Relaxed structures: Sr2Zr3O8

In Sr2Zr3O8, one O atom in 16 (site 1 of 3) was replaced by H or S. All runs used one cell of 26 atoms, in which the atoms and the lattice relaxed.

H substituting for O (site 1 of 3) in Sr2Zr3O8 (C2/m), 1 in 16, spin-polarized, relaxed in HSE06:
26
Lattice="0 -6.647 0 -5.914 3.3235 0.0751 -2.2257 3.3235 -10.1502" pbc="T T T"
Zr -8.131 0 -10.065
O -3.688 -1.916 -9.555
O -3.688 1.916 -9.555
Sr -5.871 3.323 -9.305
H -1.855 -3.323 -8.059
O -1.907 0 -7.847
Zr -3.23 -1.536 -7.601
Zr -3.23 1.536 -7.601
O -4.535 0 -7.355
O -4.402 3.323 -7.125
Sr -6.378 0 -5.698
O -2.612 -1.904 -5.645
O -2.612 1.904 -5.645
Zr -4.038 -3.323 -5.02
O -5.464 -1.899 -4.476
O -5.464 1.899 -4.476
Sr -1.738 0 -4.287
O -3.655 -3.323 -2.976
O -3.702 0 -2.777
Zr -4.982 -1.574 -2.462
Zr -4.982 1.574 -2.462
O -6.272 0 -2.221
O -6.274 3.323 -2.012
Sr -2.305 -3.323 -0.765
O -4.436 -1.9 -0.51
O -4.436 1.9 -0.51

H substituting for O (site 1 of 3) in Sr2Zr3O8 (C2/m), 1 in 16, spin-polarized, relaxed in PBEsol:
26
Lattice="0 -6.6347 0 -5.8658 3.3174 0.0854 -2.1894 3.3174 -10.1" pbc="T T T"
O -3.636 -1.913 -9.52
O -3.636 1.913 -9.52
Sr -5.804 3.317 -9.242
H -1.827 -3.317 -8.02
O -1.85 0 -7.805
Zr -3.193 -1.532 -7.551
Zr -3.193 1.532 -7.551
O -4.506 0 -7.319
O -4.359 3.317 -7.097
Sr -6.32 0 -5.671
O -2.566 -1.899 -5.602
O -2.566 1.899 -5.602
Zr -3.995 -3.317 -4.987
O -5.43 -1.896 -4.454
O -5.43 1.896 -4.454
Sr -1.704 0 -4.277
O -3.612 -3.317 -2.934
O -3.647 0 -2.755
Zr -4.931 -1.567 -2.447
Zr -4.931 1.567 -2.447
O -6.226 0 -2.194
O -6.243 3.317 -2.003
Sr -2.288 -3.317 -0.746
O -4.395 -1.902 -0.476
O -4.395 1.902 -0.476
Zr -0.007 0 -0.033

H substituting for O (site 1 of 3) in Sr2Zr3O8 (C2/m), 1 in 16, spin-polarized, relaxed in r2SCAN:
26
Lattice="0 -6.6715 0 -5.9139 3.3358 0.0856 -2.2077 3.3358 -10.1498" pbc="T T T"
O -3.67 -1.924 -9.564
O -3.67 1.924 -9.564
Sr -5.853 3.336 -9.29
H -1.839 -3.336 -8.06
O -1.876 0 -7.832
Zr -3.215 -1.541 -7.595
Zr -3.215 1.541 -7.595
O -4.532 0 -7.366
O -4.391 3.336 -7.128
Sr -6.368 0 -5.699
O -2.598 -1.911 -5.632
O -2.598 1.911 -5.632
Zr -4.027 -3.336 -5.014
O -5.462 -1.906 -4.473
O -5.462 1.906 -4.473
Sr -1.726 0 -4.291
O -3.646 -3.336 -2.959
O -3.687 0 -2.763
Zr -4.976 -1.577 -2.456
Zr -4.976 1.577 -2.456
O -6.276 0 -2.217
O -6.281 3.336 -2.005
Sr -2.304 -3.336 -0.756
O -4.437 -1.909 -0.491
O -4.437 1.909 -0.491
Zr -5.912 3.336 0.083

S substituting for O (site 1 of 3) in Sr2Zr3O8 (C2/m), 1 in 16, relaxed in HSE06:
26
Lattice="0 -6.6209 0 -5.8802 3.3105 -0.0111 -2.3695 3.3105 -10.5621" pbc="T T T"
O -3.812 -1.889 -9.903
O -3.812 1.889 -9.903
Sr -6.031 3.31 -9.741
S -7.218 0 -8.505
O -2 0 -8.227
Zr -3.27 -1.548 -7.875
Zr -3.27 1.548 -7.875
O -4.461 0 -7.423
O -4.464 3.31 -7.39
O -2.715 -1.872 -5.875
O -2.715 1.872 -5.875
Sr -6.397 0 -5.83
Zr -4.099 -3.31 -5.276
O -5.544 -1.919 -4.674
O -5.544 1.919 -4.674
Sr -1.824 0 -4.507
O -3.719 -3.31 -3.193
O -3.755 0 -3.012
Zr -5.018 -1.565 -2.691
Zr -5.018 1.565 -2.691
O -6.332 0 -2.438
O -0.49 0 -2.176
Sr -2.384 -3.31 -0.796
O -4.546 -1.861 -0.73
O -4.546 1.861 -0.73
Zr -0.137 0 -0.154

S substituting for O (site 1 of 3) in Sr2Zr3O8 (C2/m), 1 in 16, relaxed in PBEsol:
26
Lattice="0 -6.6016 0 -5.8341 3.3008 0.0034 -2.325 3.3008 -10.5087" pbc="T T T"
O -3.777 -1.879 -9.859
O -3.777 1.879 -9.859
Sr -5.954 3.301 -9.683
S -7.136 0 -8.448
O -1.95 0 -8.187
Zr -3.225 -1.546 -7.834
Zr -3.225 1.546 -7.834
O -4.422 0 -7.369
O -4.426 3.301 -7.354
O -2.661 -1.866 -5.836
Sr -6.338 0 -5.786
O -2.661 1.866 -5.836
Zr -4.05 -3.301 -5.241
O -5.498 -1.914 -4.648
O -5.498 1.914 -4.648
Sr -1.792 0 -4.483
O -3.665 -3.301 -3.156
O -3.701 0 -2.985
Zr -4.971 -1.561 -2.665
Zr -4.971 1.561 -2.665
O -6.29 0 -2.414
O -0.489 0 -2.182
Sr -2.369 -3.301 -0.788
O -4.499 -1.853 -0.7
O -4.499 1.853 -0.7
Zr -0.143 0 -0.155

S substituting for O (site 1 of 3) in Sr2Zr3O8 (C2/m), 1 in 16, relaxed in r2SCAN:
26
Lattice="0 -6.6401 0 -5.8813 3.32 -0.0014 -2.3525 3.32 -10.5711" pbc="T T T"
O -3.806 -1.891 -9.914
O -3.806 1.891 -9.914
Sr -6.013 3.32 -9.74
S -7.199 0 -8.508
O -1.98 0 -8.23
Zr -3.257 -1.552 -7.878
Zr -3.257 1.552 -7.878
O -4.45 0 -7.411
O -4.46 3.32 -7.398
O -2.697 -1.879 -5.874
O -2.697 1.879 -5.874
Sr -6.391 0 -5.82
Zr -4.089 -3.32 -5.275
O -5.537 -1.926 -4.676
O -5.537 1.926 -4.676
Sr -1.813 0 -4.508
O -3.705 -3.32 -3.181
O -3.742 0 -3.003
Zr -5.014 -1.568 -2.686
Zr -5.014 1.568 -2.686
O -6.34 0 -2.446
O -0.494 0 -2.189
Sr -2.386 -3.32 -0.798
O -4.548 -1.862 -0.718
O -4.548 1.862 -0.718
Zr -0.145 0 -0.157
